Relaxed surfaces of RbNb16Si4Te16 (P4/m)

Miller indices refer to the conventional cell with roughly a = 10.4 Å, c = 9.7 Å. A slab's termination, or an adsorbate's site, needn't be the most stable one. Unless it was free, the lattice is the bulk crystal's, which may come from another functional.

A (110) slab (48 Nb, 3 Rb, 12 Si and 48 Te atoms), relaxed in r2SCAN+rVV10 with the first 29 atoms held:
111
Lattice="9.6903 0 0 0 14.7007 0 0 0 38.1477" pbc="T T F"
Nb 0 6.636 16.884
Nb 4.845 6.644 16.882
Nb 2.424 8.41 17.022
Nb 7.266 8.41 17.022
Te 0 3.824 17.291
Te 4.845 3.836 17.285
Te 2.421 11.124 17.868
Te 7.269 11.124 17.868
Nb 2.424 5.299 18.014
Nb 7.266 5.299 18.014
Nb 0 9.541 18.36
Nb 4.845 9.542 18.367
Rb 0 0 19.074
Si 1.213 7.35 19.074
Si 3.635 7.35 19.074
Si 6.056 7.35 19.074
Si 8.478 7.35 19.074
Nb 0 5.16 19.788
Nb 4.845 5.159 19.78
Nb 2.424 9.402 20.134
Nb 7.266 9.402 20.134
Te 2.421 3.577 20.28
Te 7.269 3.577 20.28
Te 0 10.876 20.857
Te 4.845 10.864 20.863
Nb 2.424 6.291 21.125
Nb 7.266 6.291 21.125
Nb 0 8.064 21.264
Nb 4.845 8.057 21.265
Te 2.421 13.544 7.854
Te 7.269 13.544 7.854
Te 0 1.85 8.137
Te 4.845 1.855 8.137
Nb 0 14.02 9.419
Nb 4.845 14.023 9.417
Nb 2.422 1.087 9.588
Nb 7.269 1.087 9.588
Te 0 11.195 9.777
Te 4.845 11.204 9.772
Te 2.42 3.795 10.482
Te 7.27 3.795 10.482
Nb 2.424 12.659 10.547
Nb 7.266 12.659 10.547
Nb 0 2.201 10.95
Nb 4.845 2.203 10.951
Si 3.635 -0.001 11.623
Si 6.056 -0.001 11.623
Si 1.212 14.699 11.625
Si 8.478 14.699 11.625
Nb 0 12.493 12.305
Nb 4.845 12.493 12.299
Rb 0 7.159 12.431
Nb 2.426 2.036 12.716
Nb 7.264 2.036 12.716
Te 2.421 10.907 12.797
Te 7.27 10.907 12.797
Te 0 3.489 13.482
Te 4.845 3.486 13.474
Nb 2.424 13.611 13.663
Nb 7.266 13.611 13.663
Nb 0 0.677 13.827
Nb 4.845 0.674 13.826
Te 0 12.867 15.127
Te 4.845 12.861 15.115
Te 2.423 6.137 15.3
Te 7.267 6.137 15.3
Te 2.422 1.152 15.42
Te 7.268 1.152 15.42
Te 4.845 9.141 15.558
Te 0 9.152 15.557
Te 0 5.549 22.591
Te 4.845 5.56 22.59
Te 2.422 13.548 22.728
Te 7.268 13.548 22.728
Te 2.423 8.563 22.847
Te 7.267 8.563 22.847
Te 0 1.834 23.021
Te 4.845 1.84 23.033
Nb 0 14.024 24.321
Nb 4.845 14.026 24.322
Nb 2.424 1.09 24.484
Nb 7.266 1.09 24.484
Te 0 11.212 24.666
Te 4.845 11.214 24.674
Te 2.421 3.794 25.351
Te 7.27 3.794 25.351
Nb 2.426 12.665 25.432
Nb 7.264 12.665 25.432
Rb 0 7.542 25.716
Nb 0 2.208 25.843
Nb 4.845 2.208 25.849
Si 1.212 0.002 26.523
Si 3.635 0.001 26.525
Si 6.056 0.001 26.525
Si 8.478 0.002 26.523
Nb 0 12.499 27.198
Nb 4.845 12.498 27.197
Nb 2.424 2.042 27.6
Nb 7.266 2.042 27.6
Te 2.42 10.905 27.666
Te 7.27 10.905 27.666
Te 0 3.506 28.37
Te 4.845 3.496 28.375
Nb 2.422 13.613 28.56
Nb 7.269 13.613 28.56
Nb 0 0.681 28.729
Nb 4.845 0.677 28.73
Te 4.845 12.845 30.011
Te 0 12.851 30.011
Te 2.421 1.156 30.294
Te 7.269 1.156 30.294

A (210) slab (48 Nb, 3 Rb, 12 Si and 48 Te atoms), relaxed in r2SCAN+rVV10 with the first 62 atoms held:
111
Lattice="9.6903 0 0 0 23.2438 0 0 0 33.12" pbc="T T F"
Te 2.421 11.671 12.599
Te 7.269 11.671 12.599
Nb 2.424 19.265 13.522
Nb 7.266 19.265 13.522
Nb 2.424 22.53 13.565
Nb 7.266 22.53 13.565
Te 0 8.84 13.754
Te 4.845 8.854 13.751
Te 0 14.428 13.779
Te 4.845 14.431 13.792
Rb 0 4.649 14.236
Nb 0 20.904 14.215
Nb 4.845 20.897 14.214
Nb 0 11.637 14.256
Nb 4.845 11.645 14.257
Te 4.845 0.444 14.72
Te 0 0.457 14.718
Te 0 18.113 14.693
Te 4.845 18.111 14.679
Nb 2.424 10.011 14.906
Nb 7.266 10.011 14.906
Nb 2.424 13.276 14.949
Nb 7.266 13.276 14.949
Te 2.421 20.87 15.873
Te 7.269 20.87 15.873
Te 2.421 7.661 16.511
Te 7.269 7.661 16.511
Nb 0 9.318 16.545
Nb 4.845 9.319 16.537
Si 1.213 11.622 16.56
Si 3.635 11.622 16.56
Si 6.056 11.622 16.56
Si 8.478 11.622 16.56
Nb 0 13.926 16.575
Nb 4.845 13.924 16.583
Te 2.421 15.583 16.609
Te 7.269 15.583 16.609
Te 2.421 2.374 17.248
Te 7.269 2.374 17.248
Nb 2.424 9.968 18.171
Nb 7.266 9.968 18.171
Nb 2.424 13.233 18.214
Nb 7.266 13.233 18.214
Te 0 5.131 18.427
Te 4.845 5.133 18.441
Te 0 22.787 18.402
Te 4.845 22.8 18.4
Nb 0 2.34 18.905
Nb 4.845 2.347 18.906
Nb 0 11.607 18.864
Nb 4.845 11.599 18.863
Rb 0 18.595 18.884
Te 0 8.816 19.341
Te 4.845 8.813 19.328
Te 0 14.403 19.366
Te 4.845 14.39 19.369
Nb 2.424 0.713 19.555
Nb 7.266 0.713 19.555
Nb 2.424 3.979 19.598
Nb 7.266 3.979 19.598
Te 2.421 11.573 20.521
Te 7.269 11.573 20.521
Te 2.422 20.967 7.963
Te 7.269 20.967 7.963
Te 0 0.499 9.139
Te 4.845 0.506 9.144
Te 0 18.145 9.071
Te 4.845 18.156 9.082
Nb 0 20.946 9.6
Nb 4.845 20.95 9.601
Rb 0 14.565 10.293
Nb 2.427 19.312 10.264
Nb 7.264 19.312 10.264
Nb 2.421 22.578 10.297
Nb 7.269 22.578 10.297
Te 2.425 16.959 11.875
Te 7.265 16.959 11.875
Nb 0 18.622 11.887
Nb 4.845 18.621 11.881
Si 1.213 20.924 11.91
Si 3.635 20.926 11.91
Si 6.055 20.926 11.91
Si 8.478 20.924 11.91
Nb 0 23.226 11.928
Nb 4.845 23.226 11.932
Te 2.42 1.645 11.969
Te 7.27 1.645 11.969
Te 2.42 21.594 21.143
Te 7.27 21.594 21.143
Nb 0 0.016 21.19
Nb 4.845 0.016 21.186
Si 1.212 2.321 21.212
Si 3.634 2.321 21.213
Si 6.056 2.321 21.213
Si 8.478 2.321 21.212
Nb 0 4.628 21.234
Nb 4.845 4.627 21.238
Te 2.421 6.272 21.254
Te 7.269 6.272 21.254
Nb 2.422 0.658 22.82
Nb 7.268 0.658 22.82
Nb 2.423 3.929 22.862
Nb 7.268 3.929 22.862
Nb 0 2.287 23.519
Nb 4.845 2.286 23.519
Te 0 5.078 24.032
Te 4.845 5.078 24.036
Te 0 22.729 23.974
Te 4.845 22.727 23.97
Te 2.423 2.263 25.157
Te 7.268 2.263 25.157

A (120) slab (48 Nb, 3 Rb, 12 Si and 48 Te atoms), relaxed in r2SCAN+rVV10 with the first 66 atoms held:
111
Lattice="9.6903 0 0 0 23.2438 0 0 0 33.0154" pbc="T T F"
Te 0 20.18 12.435
Te 4.845 20.17 12.445
Te 0 2.901 12.599
Te 4.845 2.91 12.608
Nb 0 14.418 13.229
Nb 4.845 14.415 13.222
Te 2.421 23.231 13.309
Te 7.269 23.231 13.309
Nb 0 17.641 13.711
Nb 4.845 17.634 13.715
Nb 2.424 15.914 14.14
Nb 7.266 15.914 14.14
Nb 2.424 2.681 14.226
Nb 7.266 2.681 14.226
Te 2.421 5.523 14.17
Te 7.269 5.523 14.17
Rb 0 9.298 14.183
Te 2.421 13.072 14.196
Te 7.269 13.072 14.196
Nb 0 0.954 14.655
Nb 4.845 0.961 14.652
Nb 0 4.177 15.138
Nb 4.845 4.18 15.144
Te 2.421 18.608 15.057
Te 7.269 18.608 15.057
Te 0 15.694 15.768
Te 4.845 15.685 15.758
Te 0 21.659 15.931
Te 4.845 21.669 15.922
Nb 2.424 0.043 16.151
Nb 7.266 0.043 16.151
Si 1.213 2.324 16.508
Si 3.635 2.324 16.508
Si 6.056 2.324 16.508
Si 8.478 2.324 16.508
Nb 2.424 4.606 16.864
Nb 7.266 4.606 16.864
Te 0 6.233 17.084
Te 4.845 6.224 17.094
Te 0 12.198 17.248
Te 4.845 12.208 17.257
Nb 0 0.472 17.878
Nb 4.845 0.469 17.871
Te 2.421 9.284 17.958
Te 7.269 9.284 17.958
Nb 0 3.694 18.36
Nb 4.845 3.688 18.363
Nb 2.424 1.968 18.789
Nb 7.266 1.968 18.789
Te 2.421 14.82 18.819
Te 7.269 14.82 18.819
Rb 0 18.595 18.832
Te 2.421 22.37 18.845
Te 7.269 22.37 18.845
Nb 2.424 11.979 18.875
Nb 7.266 11.979 18.875
Nb 0 10.252 19.304
Nb 4.845 10.259 19.301
Te 2.421 4.662 19.706
Te 7.269 4.662 19.706
Nb 0 13.474 19.787
Nb 4.845 13.478 19.793
Te 0 1.748 20.417
Te 4.845 1.738 20.407
Te 0 7.713 20.58
Te 4.845 7.722 20.57
Te 0 16.862 7.949
Te 4.845 16.874 7.948
Te 2.421 13.937 8.673
Te 7.269 13.937 8.673
Te 2.419 19.479 9.519
Te 7.271 19.479 9.519
Nb 2.421 16.626 9.573
Nb 7.269 16.626 9.573
Nb 0 14.899 9.997
Nb 4.845 14.907 9.994
Rb 0 23.015 10.423
Nb 0 18.123 10.487
Nb 4.845 18.127 10.491
Te 0 12.344 11.272
Te 4.845 12.363 11.259
Nb 2.426 13.994 11.508
Nb 7.264 13.994 11.508
Si 1.213 16.271 11.857
Si 3.635 16.272 11.855
Si 6.056 16.272 11.855
Si 8.478 16.271 11.857
Nb 2.427 18.554 12.212
Nb 7.263 18.554 12.212
Nb 2.422 9.339 20.802
Nb 7.268 9.339 20.802
Si 1.212 11.622 21.161
Si 3.634 11.62 21.161
Si 6.056 11.62 21.161
Si 8.478 11.622 21.161
Nb 2.426 13.902 21.505
Nb 7.264 13.902 21.505
Te 4.845 15.537 21.748
Te 0 15.555 21.735
Nb 0 9.768 22.529
Nb 4.845 9.769 22.528
Nb 0 13.003 23.016
Nb 4.845 12.996 23.019
Nb 2.422 11.28 23.441
Nb 7.268 11.28 23.441
Te 2.423 8.44 23.491
Te 7.268 8.44 23.491
Te 2.42 13.971 24.338
Te 7.27 13.971 24.338
Te 0 11.04 25.062
Te 4.845 11.034 25.066

A (113) slab (64 Nb, 4 Rb, 16 Si and 64 Te atoms), relaxed in r2SCAN+rVV10 with the first 66 atoms held:
148
Lattice="14.7007 0 0 7.3503 24.0863 0 0 0 29.9224" pbc="T T F"
Te 10.876 5.531 12.449
Te 18.537 17.668 12.407
Te 8.556 23.736 12.388
Te 13.495 23.556 12.467
Nb 6.644 17.3 12.569
Si 7.35 19.793 12.795
Nb 5.16 4.552 12.879
Te 3.774 10.498 12.911
Nb 12.649 10.633 12.854
Te 9.14 16.089 13.101
Nb 20.991 22.158 13.078
Rb 14.701 3.899 13.166
Te 12.911 15.794 13.231
Nb 15.76 9.725 13.253
Te 18.277 21.386 13.421
Nb 9.541 3.245 13.453
Si 14.701 12.09 13.536
Nb 9.402 21.251 13.477
Nb 15.407 14.583 13.763
Te 3.824 2.266 13.883
Te 13.495 8.147 13.943
Te 8.556 8.327 13.864
Te 18.215 14.215 13.924
Nb 6.636 1.893 14.047
Si 7.35 4.386 14.276
Nb 20 19.31 14.33
Nb 12.509 13.224 14.36
Te 11.124 19.177 14.391
Te 9.133 0.67 14.584
Nb 6.291 6.752 14.56
Te 12.918 0.397 14.704
Nb 8.41 18.402 14.729
Te 3.577 5.977 14.897
Nb 16.892 11.93 14.929
Nb 9.402 5.844 14.959
Si 7.35 20.768 15.013
Nb 8.064 23.261 15.242
Te 15.907 17.007 15.345
Te 11.187 10.939 15.364
Te 6.144 16.827 15.424
Te 10.876 22.888 15.406
Nb 13.994 10.571 15.526
Nb 5.299 3.904 15.811
Si 14.701 13.064 15.753
Nb 19.861 21.909 15.836
Te 11.124 3.769 15.868
Nb 13.641 15.429 16.035
Te 16.49 9.36 16.058
Rb 14.701 21.256 16.123
Nb 8.41 2.996 16.21
Te 5.561 9.065 16.188
Nb 16.752 14.521 16.434
Te 10.927 14.656 16.378
Nb 9.541 20.602 16.41
Si 7.35 5.361 16.493
Nb 8.057 7.854 16.72
Te 1.206 1.598 16.821
Te 18.525 19.623 16.84
Te 6.144 1.418 16.901
Te 10.864 7.486 16.882
Nb 6.636 19.25 17.004
Si 7.35 21.743 17.233
Nb 5.159 6.495 17.317
Te 18.474 12.448 17.349
Nb 12.649 12.581 17.287
Te 9.133 18.027 17.541
Te 8.515 21.42 7.64
Te 18.527 19.205 8.606
Te 12.965 13.783 8.806
Nb 6.296 20.363 8.83
Si 14.705 10.105 9.131
Te 8.501 6.008 9.153
Nb 9.469 19.43 9.257
Nb 15.41 12.553 9.379
Te 18.187 12.175 9.51
Te 10.93 17.136 9.583
Nb 12.587 11.265 9.95
Nb 19.969 17.423 10.094
Te 3.76 3.811 10.173
Nb 6.257 4.939 10.319
Te 20.234 22.585 10.283
Si 7.357 18.736 10.393
Nb 8.439 16.508 10.503
Nb 16.826 9.958 10.552
Te 6.214 14.881 10.566
Nb 9.433 3.966 10.72
Te 15.94 14.987 10.843
Nb 8.05 21.28 10.823
Te 11.188 9.049 10.939
Te 10.922 21.01 10.994
Te 10.916 1.694 11.105
Nb 13.961 8.691 11.129
Si 14.703 11.129 11.384
Nb 19.909 19.946 11.391
Nb 5.261 1.975 11.597
Rb 7.329 11.082 11.632
Nb 13.657 13.468 11.566
Te 16.402 7.411 11.656
Te 5.534 7.195 11.751
Si 7.334 3.316 11.889
Te 10.947 12.708 11.86
Nb 8.387 1.065 12.003
Nb 16.763 12.54 11.98
Nb 9.51 18.685 11.96
Nb 8.033 5.851 12.275
Nb 13.651 0.039 17.523
Te 12.995 17.722 17.649
Nb 15.757 11.683 17.714
Nb 9.483 5.206 17.919
Si 14.699 14.015 17.901
Rb 7.407 14.423 17.938
Nb 9.409 23.203 17.927
Te 18.3 23.378 17.889
Nb 15.441 16.454 18.165
Te 3.744 4.179 18.274
Te 18.213 16.098 18.349
Te 13.481 10.148 18.442
Nb 6.619 3.881 18.471
Te 8.494 10.268 18.722
Nb 12.581 15.172 18.741
Nb 6.262 8.66 18.782
Nb 19.996 21.285 18.774
Si 7.32 6.418 18.88
Te 11.1 21.135 18.885
Te 9.127 2.56 19.016
Te 12.971 2.305 19.142
Nb 9.424 7.719 19.196
Nb 8.396 20.358 19.181
Nb 16.827 13.87 19.32
Si 7.352 22.702 19.387
Nb 0.716 1.059 19.659
Te 3.76 8.05 19.691
Te 3.487 0.707 19.832
Te 11.229 12.945 19.766
Nb 14.008 12.582 19.904
Te 6.12 18.832 19.903
Nb 5.195 5.741 20.017
Si 14.709 15.027 20.157
Nb 19.927 23.843 20.245
Nb 8.363 4.781 20.459
Te 16.462 11.358 20.468
Te 10.858 5.895 20.657
Nb 9.475 22.559 20.809
Te 18.582 21.599 21.244
Nb 6.662 21.258 21.383
Te 6.113 3.707 21.6
Si 7.355 23.705 21.649
Te 9.113 20.018 21.931

A (102) slab (48 Nb, 3 Rb, 12 Si and 48 Te atoms), relaxed in r2SCAN+rVV10 with the first 49 atoms held:
111
Lattice="10.3949 0 0 0 22.9373 0 0 0 29.9534" pbc="T T F"
Te 3.382 1.551 12.344
Te 3.382 13.019 12.342
Nb 6.241 6.943 12.502
Nb 6.247 18.416 12.5
Si 5.197 9.317 12.734
Si 5.197 20.785 12.732
Nb 5.899 0.353 12.899
Nb 5.899 11.823 12.902
Te 8.719 0.006 13.064
Te 8.719 11.473 13.062
Te 3.965 5.402 13.22
Te 3.978 16.874 13.219
Nb 2.998 10.464 13.535
Nb 2.998 21.932 13.533
Rb 0 4.094 13.83
Nb 7.397 9.193 14.128
Nb 7.397 20.661 14.125
Te 6.43 2.785 14.44
Te 6.417 14.251 14.442
Te 1.676 8.182 14.596
Te 1.676 19.652 14.598
Nb 4.496 7.835 14.761
Nb 4.496 19.302 14.758
Si 5.197 10.34 14.929
Si 5.197 21.808 14.927
Nb 4.153 1.244 15.158
Nb 4.147 12.709 15.16
Te 7.013 6.636 15.317
Te 7.013 18.106 15.319
Te 1.444 0.5 15.505
Te 1.447 11.957 15.511
Nb 7.251 0.329 15.585
Nb 7.247 11.803 15.582
Te 8.947 9.746 16.541
Nb 3.148 9.9 16.47
Te 8.951 21.203 16.547
Nb 3.144 21.374 16.467
Te 3.382 3.597 16.733
Te 3.382 15.067 16.735
Nb 6.247 8.994 16.892
Nb 6.241 20.459 16.894
Si 5.197 11.363 17.123
Si 5.197 22.833 17.125
Nb 5.899 2.401 17.294
Nb 5.899 13.868 17.291
Te 8.719 2.051 17.454
Te 8.719 13.521 17.456
Te 3.978 7.453 17.61
Te 3.965 18.918 17.612
Te 3.567 10.632 7.651
Te 3.561 22.096 7.654
Te 8.605 9.137 8.413
Te 8.604 20.616 8.407
Nb 5.987 9.907 8.713
Nb 5.985 21.384 8.711
Nb 2.96 8.566 9.337
Nb 2.96 20.027 9.338
Te 1.832 6.105 9.823
Te 1.827 17.564 9.843
Nb 7.481 7.202 9.993
Nb 7.486 18.682 9.986
Te 6.463 0.799 10.071
Te 6.466 12.266 10.068
Si 5.219 8.194 10.348
Si 5.222 19.663 10.34
Te 6.917 4.579 10.59
Nb 4.472 5.841 10.575
Te 6.929 16.047 10.58
Nb 4.48 17.312 10.573
Nb 4.195 10.63 10.77
Nb 4.193 22.095 10.769
Te 1.408 9.969 11.135
Te 1.408 21.432 11.137
Nb 7.233 9.72 11.211
Nb 7.234 21.191 11.212
Nb 3.184 19.349 12.049
Nb 3.18 7.885 12.051
Te 9.026 7.682 12.235
Te 9.029 19.148 12.236
Rb 10.035 15.061 12.687
Rb 10.046 17.864 17.736
Nb 3.001 1.061 17.931
Nb 3.005 12.54 17.929
Nb 7.398 11.245 18.529
Nb 7.394 22.711 18.533
Te 6.436 4.767 18.813
Te 6.47 16.245 18.816
Te 1.684 10.307 19.027
Te 1.683 21.758 19.028
Nb 4.48 9.898 19.156
Nb 4.486 21.364 19.158
Si 5.196 0.899 19.256
Si 5.198 12.366 19.254
Nb 4.201 3.244 19.523
Nb 4.222 14.724 19.514
Te 6.979 8.731 19.76
Te 6.986 20.184 19.761
Nb 7.203 2.334 19.94
Te 1.524 2.549 19.882
Nb 7.212 13.79 19.944
Te 1.531 14.055 19.879
Nb 3.208 0.512 20.816
Nb 3.198 11.99 20.806
Te 8.884 0.322 20.914
Te 8.887 11.781 20.916
Nb 6.196 11.085 21.228
Nb 6.2 22.56 21.229
Si 5.205 1.959 21.492
Si 5.206 13.427 21.486
Te 3.97 9.551 21.951
Te 3.983 21.009 21.954

A (102) slab (80 Nb, 5 Rb, 20 Si and 80 Te atoms), relaxed in r2SCAN+rVV10 with the first 49 atoms held:
185
Lattice="10.3949 0 0 0 22.9373 0 0 0 38.7365" pbc="T T F"
Te 3.382 3.597 16.733
Te 3.382 15.067 16.735
Nb 6.247 8.994 16.892
Nb 6.241 20.459 16.894
Si 5.197 11.363 17.123
Si 5.197 22.833 17.125
Nb 5.899 2.401 17.294
Nb 5.899 13.868 17.291
Te 8.719 2.051 17.454
Te 8.719 13.521 17.456
Te 3.978 7.453 17.61
Te 3.965 18.918 17.612
Nb 2.998 1.043 17.927
Nb 2.998 12.51 17.924
Rb 0 17.609 18.222
Nb 7.397 11.239 18.517
Nb 7.397 22.709 18.519
Te 6.417 4.829 18.833
Te 6.43 16.301 18.832
Te 1.676 10.23 18.99
Te 1.676 21.698 18.988
Nb 4.496 9.88 19.15
Nb 4.496 21.35 19.153
Si 5.197 0.918 19.32
Si 5.197 12.386 19.318
Nb 4.153 14.76 19.55
Nb 4.147 3.287 19.552
Te 7.013 8.684 19.71
Te 7.013 20.152 19.708
Te 1.447 2.535 19.902
Te 1.444 14.016 19.897
Nb 7.247 2.382 19.974
Nb 7.251 13.845 19.976
Te 8.947 0.324 20.933
Nb 3.148 0.478 20.861
Te 8.951 11.781 20.938
Nb 3.144 11.952 20.859
Te 3.382 5.645 21.127
Te 3.382 17.113 21.125
Nb 6.241 11.037 21.285
Nb 6.247 22.51 21.283
Si 5.197 1.941 21.515
Si 5.197 13.411 21.517
Nb 5.899 4.447 21.682
Nb 5.899 15.917 21.685
Te 8.719 4.099 21.847
Te 8.719 15.567 21.845
Te 3.965 9.496 22.003
Te 3.978 20.968 22.002
Te 3.549 10.541 7.653
Te 3.544 21.963 7.66
Te 8.588 9.021 8.421
Te 8.593 20.479 8.421
Nb 5.971 9.808 8.707
Nb 5.973 21.256 8.713
Nb 2.93 8.491 9.356
Nb 2.935 19.917 9.369
Te 1.788 6.048 9.878
Te 1.792 17.469 9.935
Te 6.468 0.693 10.042
Nb 7.447 7.112 10.022
Te 6.474 12.181 10.04
Nb 7.464 18.575 10.03
Si 5.187 8.114 10.351
Si 5.197 19.557 10.356
Te 6.851 4.506 10.658
Nb 4.41 5.767 10.672
Te 6.895 15.959 10.689
Nb 4.438 17.206 10.693
Nb 4.19 10.574 10.756
Nb 4.189 22.013 10.758
Te 1.4 9.937 11.143
Nb 7.229 9.652 11.205
Nb 7.233 21.107 11.212
Te 1.405 21.369 11.151
Nb 3.16 7.849 12.083
Nb 3.171 19.286 12.095
Te 3.412 1.515 12.288
Te 8.999 7.62 12.257
Te 3.409 13.015 12.284
Te 9.012 19.084 12.271
Nb 6.197 6.919 12.52
Nb 6.214 18.374 12.533
Si 5.198 9.267 12.709
Si 5.201 20.719 12.716
Nb 5.909 0.282 12.883
Nb 5.907 11.766 12.881
Rb 10.131 15.043 12.862
Te 8.735 11.433 13.058
Te 8.733 22.897 13.066
Te 3.895 5.37 13.358
Te 3.92 16.821 13.381
Nb 3.022 10.45 13.513
Nb 3.022 21.898 13.517
Nb 7.377 9.166 14.13
Nb 7.378 20.627 14.136
Te 6.437 2.762 14.406
Rb 10.226 3.888 14.353
Te 6.445 14.242 14.415
Te 1.662 8.199 14.617
Te 1.663 19.641 14.628
Nb 4.492 7.839 14.763
Nb 4.499 19.297 14.771
Si 5.197 10.33 14.918
Si 5.197 21.792 14.921
Nb 4.163 1.233 15.148
Nb 4.165 12.707 15.148
Te 7.007 6.613 15.351
Te 7.021 18.072 15.366
Te 1.453 0.491 15.481
Te 1.454 11.975 15.485
Nb 7.251 0.314 15.586
Nb 7.249 11.791 15.585
Te 8.95 9.737 16.543
Nb 3.149 9.911 16.472
Nb 3.149 21.378 16.477
Te 8.956 21.193 16.551
Nb 2.995 3.096 22.311
Rb 10.028 8.303 22.34
Nb 3 14.568 22.313
Nb 7.391 1.81 22.909
Nb 7.392 13.282 22.912
Te 6.463 6.867 23.228
Te 6.466 18.338 23.21
Te 1.661 0.824 23.372
Te 1.67 12.3 23.378
Nb 4.48 0.461 23.541
Nb 4.483 11.935 23.545
Si 5.192 2.965 23.712
Si 5.195 14.436 23.713
Nb 4.178 16.821 23.943
Nb 4.171 5.348 23.951
Te 6.991 10.73 24.111
Te 6.985 22.191 24.103
Te 1.449 4.63 24.27
Te 1.458 16.105 24.27
Nb 7.255 4.4 24.389
Nb 7.255 15.882 24.376
Te 8.939 2.312 25.344
Nb 3.132 2.556 25.254
Te 8.94 13.804 25.333
Nb 3.138 14.039 25.255
Te 3.483 19.226 25.538
Te 3.46 7.726 25.568
Nb 6.21 1.609 25.69
Nb 6.224 13.095 25.691
Si 5.194 3.986 25.907
Si 5.204 15.468 25.898
Rb 10.266 21.359 25.971
Nb 5.94 6.482 26.101
Nb 5.96 17.97 26.078
Te 8.735 6.087 26.326
Te 8.758 17.572 26.305
Te 3.914 0.076 26.395
Te 3.933 11.571 26.398
Nb 3.01 5.178 26.713
Nb 3.028 16.683 26.696
Nb 7.38 3.823 27.339
Nb 7.395 15.316 27.328
Te 6.486 8.836 27.643
Te 6.551 20.333 27.615
Te 1.656 2.95 27.789
Te 1.667 14.468 27.789
Nb 4.452 2.52 27.941
Nb 4.457 14.019 27.937
Si 5.195 4.98 28.05
Si 5.211 16.477 28.034
Nb 4.228 7.334 28.331
Nb 4.273 18.849 28.299
Te 6.93 1.306 28.554
Te 6.934 12.811 28.558
Te 1.563 18.222 28.641
Te 1.536 6.672 28.665
Nb 7.212 6.384 28.769
Nb 7.24 17.868 28.756
Nb 3.186 4.606 29.595
Nb 3.193 16.129 29.574
Te 8.862 4.343 29.736
Te 8.882 15.83 29.727
Nb 6.166 3.675 30.028
Nb 6.177 15.179 30.02
Si 5.196 6.02 30.296
Si 5.216 17.53 30.273
Te 3.922 2.152 30.731
Te 3.922 13.681 30.729

A (001) slab (32 Nb, 2 Rb, 8 Si and 32 Te atoms), relaxed in r2SCAN+rVV10 with the first 37 atoms held:
74
Lattice="10.3949 0 0 0 10.3949 0 0 0 34.07" pbc="T T F"
Rb 0 0 12.795
Te 3.965 1.444 12.795
Nb 6.241 3.144 12.795
Te 8.951 3.965 12.795
Nb 3.144 4.153 12.795
Nb 7.251 6.241 12.795
Te 1.444 6.43 12.795
Nb 4.153 7.251 12.795
Te 6.43 8.951 12.795
Si 5.197 5.197 14.008
Te 7.013 1.676 15.216
Nb 4.496 2.998 15.219
Te 1.676 3.382 15.216
Nb 7.397 4.496 15.219
Nb 2.998 5.899 15.219
Te 8.719 7.013 15.216
Nb 5.899 7.397 15.219
Te 3.382 8.719 15.216
Si 5.197 5.197 16.43
Te 3.978 1.447 17.64
Nb 6.247 3.148 17.64
Te 8.947 3.978 17.64
Nb 3.148 4.147 17.64
Nb 7.247 6.247 17.64
Te 1.447 6.417 17.64
Nb 4.147 7.247 17.64
Te 6.417 8.947 17.64
Si 5.197 5.197 18.851
Te 7.013 1.676 20.064
Nb 4.496 2.998 20.061
Te 1.676 3.382 20.064
Nb 7.397 4.496 20.061
Nb 2.998 5.899 20.061
Te 8.719 7.013 20.064
Nb 5.899 7.397 20.061
Te 3.382 8.719 20.064
Si 5.197 5.197 21.273
Te 3.983 1.642 7.583
Te 8.753 3.983 7.583
Te 1.642 6.412 7.583
Te 6.412 8.753 7.583
Nb 6.25 3.063 8.195
Nb 3.063 4.145 8.195
Nb 7.332 6.25 8.195
Nb 4.145 7.332 8.195
Si 5.197 5.197 8.945
Te 7 1.602 10.427
Nb 4.484 3.037 10.366
Te 1.602 3.395 10.427
Nb 7.358 4.484 10.366
Nb 3.037 5.911 10.366
Te 8.793 7 10.427
Nb 5.911 7.358 10.366
Te 3.395 8.793 10.427
Si 5.197 5.197 11.558
Te 3.995 1.445 22.536
Nb 6.256 3.146 22.507
Te 8.95 3.995 22.536
Nb 3.146 4.139 22.507
Nb 7.249 6.256 22.507
Te 1.445 6.4 22.536
Nb 4.139 7.249 22.507
Te 6.4 8.95 22.536
Rb 0 0 22.636
Si 5.197 5.197 23.633
Te 7.028 1.742 24.896
Nb 4.541 3.045 24.862
Te 1.742 3.367 24.896
Nb 7.35 4.541 24.862
Nb 3.045 5.854 24.862
Te 8.653 7.028 24.896
Nb 5.854 7.35 24.862
Te 3.367 8.653 24.896
Si 5.197 5.197 26.092
